Relaxed point defects in Rb2ZnSe2 (Ibam)

Each is one defect in a periodic cell, named by the atoms that it adds and removes. Nearby atoms may have rearranged, and its site needn't be the most stable one. Unless it was free, the lattice is the bulk crystal's, which may come from another functional.

One Se vacancy (Rb20Se19Zn10, charge +2), relaxed in r2SCAN+rVV10:
49
Lattice="3.5519 -6.8148 9.7727 3.5519 6.8148 9.7727 -10.6557 -6.8148 3.2576" pbc="T T T"
Zn -0.21 -0.269 1.894
Rb -5.742 -4.791 3.247
Rb -2.476 -2.051 3.383
Zn 0.046 0.026 4.911
Se -9.24 -8.13 6.498
Se -4.841 -5.425 6.515
Rb -1.226 -4.833 6.521
Rb -4.746 -1.975 6.541
Rb 2.37 -1.935 6.518
Se -1.268 -1.353 6.465
Se 1.331 1.383 6.524
Rb -8.225 -4.79 6.633
Zn 0.001 0.01 8.136
Zn -3.562 -6.814 8.152
Rb -2.284 -2.005 9.744
Se -4.859 -8.191 9.799
Se -2.262 -5.451 9.786
Rb -5.856 -4.827 9.8
Rb 1.086 -4.844 9.772
Se 1.286 -1.391 9.757
Se -5.708 -1.321 9.791
Se -1.29 1.382 9.754
Rb 2.338 1.97 9.774
Se 2.354 5.501 9.78
Zn -3.553 -6.814 11.411
Zn -0.009 -0.008 11.383
Se 2.365 -5.365 12.954
Rb -1.217 -4.809 13.035
Rb -4.728 -2.076 13.026
Rb 2.305 -1.925 13.014
Se -1.34 -1.334 13.021
Se 1.309 1.367 13.016
Rb -5.939 -8.678 13.057
Se -2.289 -8.205 13.051
Se -4.864 -5.46 13.057
Zn -3.54 -6.81 14.676
Zn -0.005 0.006 14.659
Rb 4.597 -2.046 16.17
Se -4.855 -8.163 16.33
Se -2.235 -5.436 16.28
Rb -5.898 -4.811 16.305
Rb 1.219 -4.835 16.257
Rb -2.279 -1.99 16.289
Se 1.265 -1.38 16.29
Se 5.892 1.428 16.361
Zn -3.522 -6.783 17.889
Rb -1.139 -4.792 19.426
Rb 2.325 -1.975 19.542
Zn -3.769 -7.088 20.918

One Se vacancy (Rb20Se19Zn10, charge -2), relaxed in r2SCAN+rVV10:
49
Lattice="3.5519 -6.8148 9.7727 3.5519 6.8148 9.7727 -10.6557 -6.8148 3.2576" pbc="T T T"
Zn 0.127 0.093 1.231
Rb -5.815 -4.764 3.24
Rb -2.296 -1.966 3.189
Zn 0.028 0.012 4.743
Se -9.317 -8.141 6.364
Rb -8.334 -4.798 6.435
Se -1.291 -1.381 6.404
Se 1.296 1.364 6.445
Se -4.861 -5.408 6.495
Rb -1.205 -4.842 6.526
Rb 2.319 -1.968 6.464
Rb -4.771 -1.952 6.58
Zn -3.584 -6.803 8.143
Zn -0.012 -0.024 8.088
Rb -2.341 -1.973 9.749
Se 1.265 -1.43 9.747
Se -1.333 1.335 9.738
Rb 2.324 1.892 9.739
Se -4.893 -8.174 9.798
Se -2.305 -5.416 9.808
Rb 1.107 -4.907 9.784
Rb -5.901 -4.792 9.79
Se 2.026 5.22 9.759
Se -5.763 -1.315 9.939
Zn -3.578 -6.825 11.438
Zn -0.009 -0.031 11.377
Se 2.317 -5.436 12.869
Rb -1.18 -4.828 13.047
Rb -4.756 -2.104 13.034
Rb 2.364 -1.996 13.023
Se -1.321 -1.368 13.031
Se 1.329 1.348 13.005
Rb -5.907 -8.865 13.082
Se -2.207 -8.131 13.074
Se -4.885 -5.493 13.086
Zn 0 0.011 14.649
Zn -3.536 -6.807 14.727
Rb 1.263 -4.835 16.21
Se -2.222 -5.411 16.346
Rb -2.328 -1.96 16.288
Rb 4.804 -1.956 16.332
Se 1.306 -1.365 16.27
Se -4.823 -8.152 16.384
Rb -5.852 -4.806 16.365
Se 5.863 1.414 16.452
Zn -3.525 -6.784 18.059
Rb -1.24 -4.815 19.644
Rb 2.219 -2.031 19.554
Zn -3.454 -6.747 21.564

One Se vacancy (Rb20Se19Zn10, charge +1, atomic moments summing to 0.4 μB), relaxed in r2SCAN+rVV10:
49
Lattice="3.5519 -6.8148 9.7727 3.5519 6.8148 9.7727 -10.6557 -6.8148 3.2576" pbc="T T T"
Zn -0.043 -0.063 1.593
Rb -5.794 -4.813 3.253
Rb -2.364 -1.983 3.27
Zn 0.027 0.023 4.842
Se -9.305 -8.132 6.439
Se -4.85 -5.434 6.517
Rb -1.214 -4.834 6.518
Rb 2.345 -1.949 6.479
Se -1.275 -1.36 6.452
Se 1.308 1.382 6.494
Rb -8.279 -4.808 6.56
Rb -4.747 -1.972 6.552
Zn -3.561 -6.819 8.148
Zn 0.002 0.001 8.116
Rb -2.315 -1.99 9.746
Se -4.866 -8.193 9.789
Se -2.284 -5.446 9.79
Rb -5.882 -4.823 9.795
Rb 1.095 -4.846 9.772
Se 1.287 -1.393 9.753
Se -1.301 1.358 9.751
Rb 2.336 1.952 9.764
Se 2.215 5.419 9.774
Se -5.767 -1.324 9.852
Zn -3.563 -6.827 11.418
Zn -0.002 -0.015 11.387
Se 2.331 -5.395 12.924
Rb -1.209 -4.834 13.041
Rb -4.733 -2.069 13.027
Rb 2.332 -1.949 13.035
Se -1.317 -1.359 13.028
Se 1.298 1.371 13.022
Rb -5.924 -8.778 13.058
Se -2.264 -8.2 13.055
Se -4.869 -5.476 13.06
Zn -3.549 -6.826 14.69
Zn 0.002 0.001 14.666
Rb 1.23 -4.834 16.242
Se -4.85 -8.172 16.347
Se -2.243 -5.446 16.304
Rb -5.887 -4.814 16.321
Rb -2.313 -1.99 16.29
Rb 4.723 -1.986 16.277
Se 1.291 -1.373 16.294
Se 5.878 1.41 16.386
Zn -3.533 -6.795 17.956
Rb -1.178 -4.822 19.503
Rb 2.294 -2.003 19.545
Zn -3.603 -6.882 21.213

One Se vacancy (Rb20Se19Zn10, charge -1, atomic moments summing to 0.5 μB), relaxed in r2SCAN+rVV10:
49
Lattice="3.5519 -6.8148 9.7727 3.5519 6.8148 9.7727 -10.6557 -6.8148 3.2576" pbc="T T T"
Zn 0.125 0.086 1.237
Rb -5.807 -4.765 3.241
Rb -2.296 -1.96 3.19
Zn 0.028 0.018 4.749
Se -9.326 -8.137 6.374
Rb -8.319 -4.802 6.438
Se -1.284 -1.374 6.413
Se 1.292 1.366 6.45
Se -4.85 -5.416 6.503
Rb -1.199 -4.841 6.523
Rb 2.324 -1.97 6.456
Rb -4.767 -1.955 6.572
Zn -3.584 -6.799 8.148
Zn -0.004 -0.023 8.084
Rb -2.344 -1.972 9.746
Se 1.257 -1.432 9.742
Se -1.316 1.325 9.732
Rb 2.322 1.909 9.743
Se -4.89 -8.164 9.785
Se -2.314 -5.418 9.803
Rb 1.099 -4.922 9.778
Rb -5.911 -4.794 9.792
Se 2.017 5.235 9.762
Se -5.773 -1.316 9.921
Zn -3.579 -6.826 11.436
Zn -0.005 -0.035 11.376
Se 2.328 -5.427 12.871
Rb -1.182 -4.841 13.047
Rb -4.746 -2.085 13.032
Rb 2.367 -1.985 13.031
Se -1.306 -1.38 13.03
Se 1.322 1.341 13.011
Rb -5.912 -8.86 13.079
Se -2.205 -8.121 13.072
Se -4.88 -5.49 13.083
Zn -3.544 -6.814 14.726
Zn 0.001 0.006 14.653
Rb 1.255 -4.835 16.215
Se -2.233 -5.422 16.344
Rb -2.338 -1.965 16.289
Rb 4.799 -1.953 16.338
Se 1.291 -1.361 16.288
Se -4.824 -8.151 16.391
Rb -5.861 -4.805 16.36
Se 5.874 1.408 16.442
Zn -3.526 -6.784 18.055
Rb -1.223 -4.814 19.64
Rb 2.22 -2.037 19.559
Zn -3.46 -6.753 21.553

One Zn vacancy (Rb20Se20Zn9, charge -2), loosely relaxed in r2SCAN+rVV10:
49
Lattice="3.5519 -6.8148 9.7727 3.5519 6.8148 9.7727 -10.6557 -6.8148 3.2576" pbc="T T T"
Rb -2.061 -1.792 3.028
Rb -5.914 -4.747 3.253
Zn 0.004 -0.026 4.935
Rb -8.596 -5.048 6.272
Rb -4.732 -1.981 6.416
Se -4.912 -5.412 6.534
Rb -1.163 -4.789 6.538
Se -1.354 -1.374 6.627
Se 1.363 1.285 6.611
Rb 2.355 -2.093 6.7
Se -9.292 -8.354 6.825
Zn -3.548 -6.752 8.147
Zn 0.001 -0.04 8.203
Se 2.188 5.268 9.465
Se -5.742 -1.379 9.673
Se -4.827 -8.146 9.764
Se -2.185 -5.411 9.759
Rb -5.938 -4.791 9.754
Se -1.278 1.377 9.839
Rb 2.334 1.936 9.8
Rb -2.368 -1.98 9.877
Se 1.258 -1.443 9.885
Rb 1.497 -5.05 10.019
Zn -3.508 -6.761 11.371
Zn -0.007 0.006 11.474
Se -5.737 -12.107 12.716
Rb -5.883 -8.754 12.974
Se -2.162 -8.114 12.974
Se -4.827 -5.383 12.985
Rb -1.185 -4.743 13.036
Rb 2.337 -1.938 13.089
Se -1.39 -1.302 13.09
Se 1.279 1.43 13.077
Se 2.199 -5.297 13.337
Rb -5.037 -1.791 13.262
Zn -3.536 -6.798 14.591
Zn -0.045 0.051 14.691
Rb 4.751 -2.099 16.111
Se -4.805 -8.254 16.176
Se -2.272 -5.437 16.235
Se 5.747 1.28 16.193
Rb -5.881 -4.88 16.263
Rb -2.366 -1.966 16.334
Se 1.278 -1.329 16.301
Rb 1.194 -4.826 16.454
Zn -3.547 -6.866 17.868
Rb -1.19 -4.828 19.401
Rb 2.373 -1.967 19.502
Zn -3.551 -6.844 21.133

One Zn vacancy (Rb20Se20Zn9, charge -1, atomic moments summing to 0.6 μB), relaxed in r2SCAN+rVV10:
49
Lattice="3.5519 -6.8148 9.7727 3.5519 6.8148 9.7727 -10.6557 -6.8148 3.2576" pbc="T T T"
Rb -2.135 -1.83 3.072
Rb -5.893 -4.739 3.25
Zn -0.005 -0.021 4.908
Rb -8.525 -5.008 6.315
Rb -4.743 -1.991 6.439
Se -4.911 -5.42 6.533
Rb -1.184 -4.799 6.532
Se -1.346 -1.37 6.576
Se 1.352 1.288 6.572
Rb 2.362 -2.081 6.679
Se -9.324 -8.339 6.776
Zn -3.547 -6.757 8.146
Zn -0.007 -0.04 8.181
Se 2.225 5.286 9.519
Se -5.754 -1.373 9.725
Se -4.828 -8.149 9.772
Se -2.184 -5.418 9.759
Rb -5.915 -4.801 9.761
Se -1.282 1.377 9.802
Rb 2.347 1.913 9.792
Rb -2.356 -1.991 9.855
Se 1.255 -1.434 9.855
Rb 1.428 -5.01 9.975
Zn -3.504 -6.764 11.377
Zn -0.017 0.012 11.451
Se -5.77 -12.127 12.773
Rb -5.881 -8.736 12.991
Se -2.164 -8.111 12.99
Se -4.818 -5.388 13.006
Rb -1.206 -4.738 13.04
Rb 2.337 -1.919 13.073
Se -1.384 -1.3 13.072
Se 1.274 1.424 13.059
Rb -4.963 -1.829 13.221
Se 2.225 -5.309 13.289
Zn -3.53 -6.803 14.614
Zn -0.046 0.048 14.684
Rb 4.746 -2.086 16.13
Se -4.805 -8.252 16.21
Se 5.756 1.286 16.232
Se -2.269 -5.44 16.266
Rb -5.891 -4.904 16.273
Rb -2.345 -1.971 16.333
Se 1.281 -1.333 16.292
Rb 1.192 -4.816 16.419
Zn -3.543 -6.866 17.887
Rb -1.187 -4.819 19.424
Rb 2.352 -1.972 19.504
Zn -3.548 -6.839 21.159

One interstitial Se atom (Rb20Se21Zn10, charge -2), relaxed in r2SCAN+rVV10:
51
Lattice="3.5519 -6.8148 9.7727 3.5519 6.8148 9.7727 -10.6557 -6.8148 3.2576" pbc="T T T"
Zn -0.402 -0.409 1.286
Rb -6.041 -4.843 3.245
Se 1.039 -1.357 3.197
Rb -2.378 -2.208 3.707
Zn -0.007 0.173 4.985
Rb -8.454 -4.924 6.368
Rb 2.248 -2.127 6.447
Rb -4.76 -1.943 6.392
Se -4.971 -5.371 6.512
Rb -1.268 -4.887 6.584
Se -1.263 -1.35 6.665
Se 1.66 1.082 6.693
Zn -3.674 -6.762 8.192
Zn 0.076 0.033 8.218
Se 2.715 4.767 9.099
Rb 1.297 -4.591 9.373
Se -5.465 -1.171 9.507
Se -4.997 -8.135 9.778
Se -2.397 -5.353 9.757
Rb -2.24 -1.978 9.832
Rb -5.887 -4.575 9.861
Se 1.26 -1.375 9.924
Se -1.247 1.44 9.852
Rb 2.418 1.76 9.922
Zn -3.57 -6.807 11.379
Se 0.909 -6.746 11.477
Zn -0.055 0.04 11.489
Se -5.982 -12.36 12.922
Rb -5.932 -8.83 13.025
Se -2.377 -8.269 12.986
Se -4.864 -5.436 13.016
Rb -4.704 -1.999 12.977
Rb -0.993 -4.784 13.072
Rb 2.387 -1.715 13.069
Se -1.386 -1.313 13.083
Se 1.254 1.376 13.128
Se 2.621 -4.643 13.923
Zn -3.558 -6.806 14.58
Zn -0.104 0.025 14.729
Rb 4.566 -2.375 16.008
Se 5.694 1.189 16.132
Se -4.805 -8.236 16.206
Se -2.358 -5.328 16.205
Rb -5.903 -4.817 16.214
Rb -2.508 -1.881 16.303
Se 1.15 -1.343 16.364
Rb 0.993 -4.836 16.617
Zn -3.535 -6.849 17.808
Rb -1.251 -4.728 19.542
Rb 2.583 -1.852 19.498
Zn -3.507 -6.987 20.941

One interstitial Se atom (Rb20Se21Zn10, charge -1, atomic moments summing to 0.6 μB), loosely relaxed in r2SCAN+rVV10:
51
Lattice="3.5519 -6.8148 9.7727 3.5519 6.8148 9.7727 -10.6557 -6.8148 3.2576" pbc="T T T"
Zn -0.252 -0.317 1.32
Se 1.081 -1.368 3.198
Rb -6.009 -4.852 3.251
Rb -2.369 -2.262 3.628
Zn -0.01 0.045 4.989
Rb -8.428 -4.923 6.41
Rb -4.761 -1.971 6.416
Se -4.939 -5.418 6.511
Rb -1.263 -4.9 6.544
Rb 2.283 -2.057 6.467
Se -1.266 -1.392 6.647
Se 1.514 1.202 6.62
Zn -3.638 -6.808 8.18
Zn 0.045 0.037 8.212
Rb 1.224 -4.563 9.285
Se 2.55 4.944 9.253
Se -5.583 -1.258 9.577
Rb -0.919 -8.575 9.844
Se -4.974 -8.152 9.778
Se -2.356 -5.388 9.753
Rb -5.891 -4.685 9.809
Rb -2.268 -1.974 9.817
Se -1.245 1.461 9.838
Se 1.291 -1.347 9.868
Rb 2.409 1.783 9.873
Zn -3.58 -6.824 11.379
Zn -0.048 0.034 11.454
Se 1.136 -6.429 11.749
Se -5.958 -12.33 12.946
Rb -4.735 -2.01 12.94
Rb -5.915 -8.835 13.025
Se -2.34 -8.253 12.994
Se -4.866 -5.451 13.012
Rb 2.339 -1.789 13.028
Rb -1.252 -4.749 13.057
Se -1.374 -1.326 13.058
Se 1.296 1.316 13.101
Se 2.486 -4.867 13.774
Zn -3.573 -6.837 14.601
Zn -0.071 -0.009 14.715
Rb 4.613 -2.215 16.053
Se 5.733 1.248 16.117
Se -4.84 -8.249 16.217
Se -2.336 -5.384 16.217
Rb -5.899 -4.836 16.214
Rb -2.479 -1.924 16.28
Se 1.204 -1.379 16.359
Rb 1.019 -4.836 16.622
Zn -3.54 -6.861 17.809
Rb -1.236 -4.767 19.537
Zn -3.537 -6.925 20.969

One interstitial Rb atom (Rb21Se20Zn10, charge +1), loosely relaxed in r2SCAN+rVV10:
51
Lattice="3.5519 -6.8148 9.7727 3.5519 6.8148 9.7727 -10.6557 -6.8148 3.2576" pbc="T T T"
Zn 0.049 0.001 1.626
Rb -5.902 -4.832 3.255
Rb -2.041 -2.261 3.43
Zn 0.05 0.011 4.908
Se -9.321 -8.172 6.519
Se -4.843 -5.414 6.498
Rb -1.182 -4.904 6.546
Rb -8.281 -4.819 6.51
Rb -4.731 -1.974 6.515
Se -1.234 -1.405 6.53
Se 1.299 1.407 6.517
Zn -3.6 -6.804 8.118
Zn 0.027 0.015 8.138
Rb 1.513 -4.547 9.591
Rb -8.292 -8.767 9.746
Se 2.339 5.383 9.748
Se -4.881 -8.176 9.766
Se -2.329 -5.388 9.755
Rb -5.921 -4.821 9.769
Rb -2.345 -1.978 9.755
Se -5.788 -1.393 9.758
Se 1.377 -1.277 9.773
Se -1.355 1.28 9.764
Rb 2.362 1.982 9.765
Zn -3.596 -6.81 11.397
Rb 0.003 -6.816 11.388
Zn 0.01 0.001 11.398
Se -5.788 -12.265 13.012
Rb -5.863 -8.789 13.047
Se -2.328 -8.245 13.046
Se -4.858 -5.448 13.043
Se 2.337 -5.388 13.037
Rb -4.779 -1.973 13.006
Rb 2.356 -1.977 13.042
Se -1.364 -1.279 13.019
Se 1.368 1.285 13.031
Rb -1.495 -4.55 13.203
Zn -3.574 -6.832 14.692
Zn -0.013 0.012 14.654
Rb 1.193 -4.905 16.249
Se -4.858 -8.209 16.296
Se -2.258 -5.453 16.303
Rb -5.849 -4.849 16.289
Rb -2.361 -1.952 16.303
Rb 4.741 -1.975 16.28
Se 1.24 -1.403 16.272
Se 5.821 1.358 16.26
Zn -3.545 -6.858 17.912
Rb 2.04 -2.269 19.362
Rb -1.244 -4.849 19.537
Zn -3.517 -6.833 21.134

One interstitial Zn atom (Rb20Se20Zn11, charge +2), relaxed in r2SCAN+rVV10:
51
Lattice="3.5519 -6.8148 9.7727 3.5519 6.8148 9.7727 -10.6557 -6.8148 3.2576" pbc="T T T"
Zn -0.14 0.02 1.623
Rb -5.829 -4.69 3.292
Rb -2.132 -2.354 3.461
Zn -0.106 -0.082 4.856
Se -9.456 -8.157 6.448
Se 1.116 1.444 6.364
Rb -8.195 -4.914 6.481
Rb -1.137 -4.922 6.529
Rb -4.69 -1.935 6.59
Se -1.257 -1.455 6.554
Se -4.664 -5.373 6.654
Zn -0.021 0.022 8.118
Zn -3.449 -6.904 8.155
Rb 1.414 -4.441 9.535
Rb -8.309 -8.742 9.703
Se 1.423 -1.178 9.731
Rb 2.282 2.126 9.731
Se -4.744 -8.156 9.83
Rb -6.01 -4.917 9.804
Rb -2.34 -2.106 9.812
Se -1.422 1.209 9.778
Se -1.748 -5.626 9.925
Se -5.97 -1.457 9.91
Zn -3.407 -6.788 11.396
Zn 0.007 -6.804 11.398
Zn 0.006 0.001 11.399
Se -1.769 -7.991 12.892
Se 1.764 -5.622 12.875
Rb -5.872 -8.717 13.009
Se -4.719 -5.43 12.979
Rb 2.351 -2.104 12.988
Rb -4.775 -1.903 13.045
Se 1.431 1.202 13.026
Se -5.927 -12.248 13.078
Se -1.415 -1.18 13.066
Rb -1.401 -4.438 13.264
Zn -3.432 -6.744 14.647
Zn 0.027 0.012 14.684
Se -4.683 -8.273 16.149
Rb -5.829 -4.886 16.225
Rb 4.697 -1.937 16.21
Se 1.265 -1.46 16.249
Se 5.802 1.379 16.206
Rb 1.142 -4.922 16.278
Rb -2.351 -1.93 16.348
Se -2.25 -5.435 16.365
Zn -3.553 -6.888 17.916
Rb 2.138 -2.358 19.338
Rb -1.264 -4.884 19.605
Se 5.326 -1.18 19.677
Zn -3.663 -6.74 21.18

One interstitial Zn atom (Rb20Se20Zn11, charge +1, atomic moments summing to 0.6 μB), relaxed in r2SCAN+rVV10:
51
Lattice="3.5519 -6.8148 9.7727 3.5519 6.8148 9.7727 -10.6557 -6.8148 3.2576" pbc="T T T"
Zn -0.086 0.024 1.627
Rb -5.868 -4.736 3.275
Rb -2.163 -2.264 3.429
Zn -0.053 -0.019 4.874
Se -9.409 -8.167 6.472
Rb -8.264 -4.876 6.496
Rb -1.16 -4.913 6.509
Se -1.243 -1.44 6.549
Se 1.22 1.421 6.452
Se -4.763 -5.4 6.574
Rb -4.711 -1.955 6.564
Zn 0 0.011 8.13
Zn -3.486 -6.837 8.155
Rb 1.375 -4.535 9.572
Rb -8.301 -8.757 9.72
Rb 2.322 2.08 9.745
Se -4.789 -8.168 9.813
Se -1.979 -5.563 9.815
Rb -5.936 -4.879 9.786
Rb -2.336 -2.072 9.79
Se -5.877 -1.424 9.842
Se 1.401 -1.236 9.757
Se -1.387 1.252 9.773
Se 1.984 5.571 9.816
Zn -3.462 -6.792 11.405
Zn 0.003 -6.798 11.393
Zn 0.007 0.001 11.399
Rb -5.857 -8.741 13.02
Se -1.973 -8.057 12.982
Se 1.982 -5.565 12.986
Se -4.771 -5.426 13.004
Rb 2.345 -2.071 13.008
Rb -4.793 -1.924 13.035
Se -1.394 -1.237 13.037
Se 1.394 1.253 13.026
Se -5.879 -12.242 13.057
Rb -1.369 -4.535 13.222
Zn -3.473 -6.8 14.654
Zn 0.002 0.007 14.667
Se -4.776 -8.242 16.214
Rb -5.835 -4.868 16.242
Rb 4.717 -1.955 16.235
Se 1.25 -1.44 16.25
Se 5.811 1.373 16.225
Se -2.255 -5.439 16.343
Rb 1.166 -4.913 16.289
Rb -2.349 -1.943 16.332
Zn -3.551 -6.873 17.913
Rb 2.17 -2.267 19.366
Rb -1.258 -4.869 19.587
Zn -3.625 -6.797 21.177

Se in place of one Rb atom (Rb19Se21Zn10, charge +1), relaxed in r2SCAN+rVV10:
50
Lattice="3.5519 -6.8148 9.7727 3.5519 6.8148 9.7727 -10.6557 -6.8148 3.2576" pbc="T T T"
Zn 0.02 0.028 1.643
Rb -5.968 -4.79 3.283
Rb -2.303 -1.959 3.289
Zn 0.064 -0.009 4.864
Rb -8.306 -4.827 6.432
Se -9.331 -8.213 6.494
Se -4.82 -5.454 6.464
Se 1.362 1.43 6.453
Rb -1.157 -4.84 6.592
Rb -4.694 -1.997 6.56
Se -1.193 -1.392 6.563
Zn 0.025 0.149 7.992
Zn -3.518 -6.82 8.098
Se -4.784 -8.292 9.587
Rb -5.885 -4.865 9.688
Rb -8.171 -8.784 9.772
Rb 1.28 -4.738 9.792
Rb -2.337 -1.967 9.769
Se -5.738 -1.34 9.835
Se 1.533 -1.144 9.767
Se -1.214 1.297 9.77
Rb 2.213 2.203 9.769
Se 2.227 5.529 9.785
Se -2.388 -5.433 9.903
Zn -3.621 -7.116 11.333
Zn 0.026 0.136 11.542
Se -6.732 -8.279 13.029
Se -2.203 -8.201 13.006
Se -5.442 -6.226 13.013
Rb -1.136 -4.942 13.003
Rb 2.503 -1.993 13.018
Rb -4.702 -1.882 13.044
Se -1.171 -1.428 12.975
Se -5.848 -12.181 13.052
Se 2.266 -5.453 13.066
Se 1.375 1.423 13.068
Zn -3.603 -7.139 14.7
Zn 0.073 0.002 14.66
Se -2.371 -5.458 16.126
Rb -2.308 -1.992 16.214
Rb -5.86 -4.892 16.332
Rb 1.148 -4.797 16.261
Rb 4.813 -1.948 16.326
Se 1.402 -1.334 16.264
Se 5.838 1.395 16.283
Se -4.76 -8.304 16.451
Zn -3.503 -6.815 17.942
Rb 2.373 -1.986 19.497
Rb -1.225 -4.817 19.6
Zn -3.539 -6.76 21.195

Se in place of one Rb atom (Rb19Se21Zn10, charge -1), loosely relaxed in r2SCAN+rVV10:
50
Lattice="3.5519 -6.8148 9.7727 3.5519 6.8148 9.7727 -10.6557 -6.8148 3.2576" pbc="T T T"
Zn -0.073 -0.143 1.749
Se -9.291 -5.771 3.28
Rb -6.019 -4.612 3.256
Rb -2.35 -2.012 3.308
Zn 0.037 -0.033 4.943
Rb -8.374 -4.752 6.427
Se -4.82 -5.345 6.462
Rb -1.176 -4.738 6.499
Rb -4.79 -1.902 6.512
Se -1.392 -1.293 6.518
Se 1.334 1.363 6.522
Se -9.335 -8.239 6.598
Zn -3.465 -6.72 8.075
Zn -0.09 0.074 8.14
Se -4.713 -8.12 9.657
Rb -5.856 -4.843 9.725
Se -1.396 1.499 9.749
Se -2.194 -5.371 9.76
Rb 1.364 -4.737 9.811
Rb -2.378 -1.931 9.773
Se -5.786 -1.381 9.786
Se 1.057 -1.326 9.791
Rb 2.364 1.867 9.753
Se 2.264 5.344 9.796
Rb -8.037 -8.763 10.19
Zn -3.562 -6.843 11.416
Zn -0.133 0.1 11.406
Rb 2.554 -1.922 12.673
Se -2.083 -8.028 13.019
Se -4.89 -5.48 13.003
Se 2.289 -5.451 13.042
Rb -1.206 -4.724 13.006
Se -1.442 -1.237 13.043
Se 1.317 1.407 12.97
Se -5.935 -10.214 13.066
Rb -4.773 -2.116 13.062
Zn -3.592 -6.852 14.597
Zn 0.005 0.066 14.589
Rb 4.731 -2.018 16.215
Se 1.358 -1.29 16.17
Se -4.751 -8.145 16.349
Se -2.28 -5.348 16.283
Rb -5.86 -4.855 16.306
Rb 1.161 -4.749 16.253
Rb -2.327 -1.88 16.303
Se 5.8 1.365 16.339
Zn -3.506 -6.757 17.928
Rb 2.361 -1.884 19.499
Rb -1.31 -4.709 19.665
Zn -3.653 -6.952 21.115

Se in place of one Rb atom (Rb19Se21Zn10, charge -3), loosely relaxed in r2SCAN+rVV10:
50
Lattice="3.5519 -6.8148 9.7727 3.5519 6.8148 9.7727 -10.6557 -6.8148 3.2576" pbc="T T T"
Zn 0.017 -0.227 1.728
Rb -6.048 -4.759 3.247
Rb -2.41 -2.006 3.302
Se -9.152 -6.034 3.384
Zn 0.014 0.005 4.921
Rb -8.417 -4.694 6.339
Rb -1.005 -4.592 6.325
Se -4.772 -5.26 6.383
Rb -4.867 -1.741 6.477
Se -1.478 -1.173 6.496
Se 1.371 1.389 6.477
Se -9.372 -8.341 6.709
Zn -3.288 -6.519 8.012
Zn -0.115 0.145 8.095
Se -4.663 -8.062 9.401
Se -1.972 -5.147 9.51
Rb -5.665 -4.859 9.738
Rb -2.386 -1.83 9.739
Se 0.999 -1.296 9.712
Se -1.353 1.598 9.748
Rb 2.354 1.879 9.716
Rb -1.267 -8.519 9.787
Rb 1.511 -4.676 9.848
Se -5.782 -1.45 9.826
Se 2.181 5.305 9.85
Rb -7.962 -8.703 10.174
Zn -0.102 0.127 11.363
Zn -4.418 -7.756 11.748
Rb 2.599 -1.888 12.584
Se 1.392 1.414 12.913
Se -5.818 -9.366 12.995
Se -2.216 -8.234 13.023
Se -4.963 -5.603 13.016
Se 2.28 -5.47 13.017
Rb -1.543 -4.988 13.008
Se -1.314 -1.307 13.008
Rb -4.729 -2.292 13.077
Zn -4.447 -7.794 14.272
Zn 0.07 0.108 14.551
Se 1.471 -1.178 16.116
Rb 1.201 -4.606 16.227
Rb -2.328 -1.788 16.206
Rb -5.638 -4.908 16.292
Rb 4.786 -1.977 16.378
Se 5.88 1.367 16.455
Se -4.744 -8.142 16.61
Se -2.11 -5.154 16.589
Zn -3.357 -6.635 18.034
Rb -1.294 -4.591 19.925
Zn -3.523 -6.988 21.268

Se in place of one Rb atom (Rb19Se21Zn10, charge -2, atomic moments summing to 0.6 μB), relaxed in r2SCAN+rVV10:
50
Lattice="3.5519 -6.8148 9.7727 3.5519 6.8148 9.7727 -10.6557 -6.8148 3.2576" pbc="T T T"
Zn 0.002 -0.074 1.732
Rb -5.938 -4.858 3.241
Rb -2.388 -1.984 3.283
Se -9.208 -5.699 3.359
Zn 0.025 0.033 4.913
Se -4.773 -5.298 6.402
Rb -1.047 -4.634 6.351
Rb -8.319 -4.752 6.464
Rb -4.824 -1.773 6.5
Se -1.405 -1.209 6.484
Se 1.38 1.412 6.478
Se -9.324 -8.234 6.613
Zn -3.318 -6.548 8.04
Zn -0.075 0.146 8.092
Se -4.695 -8.107 9.422
Se -2.026 -5.183 9.559
Rb -2.331 -1.844 9.721
Se 1.098 -1.261 9.707
Se -1.319 1.582 9.742
Rb 2.31 1.963 9.723
Rb -1.231 -8.531 9.785
Rb -5.649 -4.837 9.771
Rb 1.403 -4.653 9.83
Se 2.277 5.413 9.835
Se -5.728 -1.356 9.868
Rb -8.042 -8.697 10.05
Zn -0.065 0.104 11.359
Zn -4.395 -7.823 11.743
Rb 2.537 -1.906 12.698
Se 1.373 1.415 12.936
Se -5.985 -9.447 13.016
Se -2.279 -8.346 13.03
Se -5.065 -5.762 13.035
Se 2.252 -5.437 13.029
Rb -1.61 -5.045 13.014
Se -1.295 -1.34 12.997
Rb -4.767 -2.202 13.082
Zn -4.421 -7.874 14.308
Zn 0.084 0.068 14.578
Rb 1.202 -4.633 16.231
Rb -2.282 -1.838 16.193
Se 1.461 -1.208 16.165
Rb -5.672 -4.896 16.277
Rb 4.791 -1.959 16.409
Se 5.875 1.411 16.404
Se -2.129 -5.202 16.51
Se -4.75 -8.193 16.628
Zn -3.362 -6.636 18
Rb -1.226 -4.631 19.785
Zn -3.522 -6.852 21.225
